Relaxed crystal structures

In2Nb3Se4S2 (P-6m2), relaxed in r2SCAN+rVV10:
{"group": "P-6m2", "cell": {"a": 3.438, "c": 23.407}, "sites": [["In", "2g", 0, 0, 0.1851], ["Nb", "1a", 0, 0, 0], ["Nb", "2g", 0, 0, 0.3507], ["Se", "2h", "1/3", "2/3", 0.0716], ["Se", "2h", "1/3", "2/3", 0.4221], ["S", "2h", "1/3", "2/3", 0.2854]]}

Ta2NbSe2S4 (Cm), relaxed in r2SCAN+rVV10:
{"group": "Cm", "cell": {"a": 5.862, "b": 10.089, "c": 6.587, "beta": 106.88}, "sites": [["Ta", "4b", 0, 0.1649, 0], ["Nb", "2a", 0.4953, 0, 0.0011], ["Se", "4b", 0.2546, 0.3323, 0.2726], ["S", "2a", 0.0801, 0, 0.7528], ["S", "2a", 0.2416, 0, 0.2465], ["S", "4b", 0.0876, 0.3322, 0.7607]]}

Ta2NbSe2S4 (Cm), relaxed in optB88-vdW:
{"group": "Cm", "cell": {"a": 5.864, "b": 10.158, "c": 6.583, "beta": 107.12}, "sites": [["Ta", "4b", 0, 0.165, 0], ["Nb", "2a", 0.4954, 0, 0.0011], ["Se", "4b", 0.2567, 0.3327, 0.2764], ["S", "2a", 0.0814, 0, 0.7513], ["S", "2a", 0.2453, 0, 0.2483], ["S", "4b", 0.0864, 0.3326, 0.7589]]}

Nb3SeS3 (P63/m), relaxed in r2SCAN+rVV10:
{"group": "P6_3/m", "cell": {"a": 9.775, "c": 3.439}, "sites": [["Nb", "6h", 0.4796, 0.1041, 0.25], ["Se", "2c", "1/3", "2/3", 0.25], ["S", "6h", 0.3503, 0.2879, 0.25]]}

Nb4H3Se2S6 (P-6m2), relaxed in r2SCAN+rVV10:
{"group": "P-6m2", "cell": {"a": 3.357, "c": 25.536}, "sites": [["Nb", "1a", 0, 0, 0], ["Nb", "1b", 0, 0, 0.5], ["Nb", "2h", "1/3", "2/3", 0.2465], ["H", "1e", "2/3", "1/3", 0], ["H", "2i", "2/3", "1/3", 0.2495], ["Se", "2g", 0, 0, 0.3167], ["S", "2g", 0, 0, 0.1837], ["S", "2h", "1/3", "2/3", 0.0637], ["S", "2h", "1/3", "2/3", 0.4391]]}

Nb4H3Se2S6 (P63/mmc), relaxed in r2SCAN+rVV10:
{"group": "P6_3/mmc", "cell": {"a": 6.723, "c": 12.679}, "sites": [["Nb", "2b", 0, 0, 0.25], ["Nb", "6h", 0.5004, 1.0008, 0.25], ["H", "6h", 0.8327, 0.6654, 0.25], ["Se", "4f", "1/3", "2/3", 0.6103], ["S", "12k", 0.1689, 0.3378, 0.1241]]}

Nb4H3Se2S6 (P63/mmc), relaxed in LDA:
{"group": "P6_3/mmc", "cell": {"a": 6.631, "c": 12.024}, "sites": [["Nb", "2b", 0, 0, 0.25], ["Nb", "6h", 0.4984, 0.9968, 0.25], ["H", "6h", 0.8329, 0.6658, 0.25], ["Se", "4f", "1/3", "2/3", 0.6058], ["S", "12k", 0.1686, 0.3372, 0.118]]}

Nb4H3Se2S6 (P63/mmc), relaxed in optB88-vdW:
{"group": "P6_3/mmc", "cell": {"a": 6.76, "c": 12.599}, "sites": [["Nb", "2b", 0, 0, 0.25], ["Nb", "6h", 0.4992, 0.9984, 0.25], ["H", "6h", 0.833, 0.666, 0.25], ["Se", "4f", "1/3", "2/3", 0.6093], ["S", "12k", 0.1689, 0.3378, 0.1222]]}

Nb3SeS3 (P21/m), relaxed in r2SCAN+rVV10:
{"group": "P2_1/m", "cell": {"a": 9.878, "b": 3.386, "c": 9.674, "beta": 121.43}, "sites": [["Nb", "2e", 0.1083, 0.25, 0.4854], ["Nb", "2e", 0.3733, 0.25, 0.8861], ["Nb", "2e", 0.5092, 0.25, 0.6262], ["S", "2e", 0.6693, 0.25, 0.3369], ["Se", "2e", 0.2723, 0.25, 0.3239], ["S", "2e", 0.0626, 0.25, 0.7138], ["S", "2e", 0.6482, 0.25, 0.9421]]}
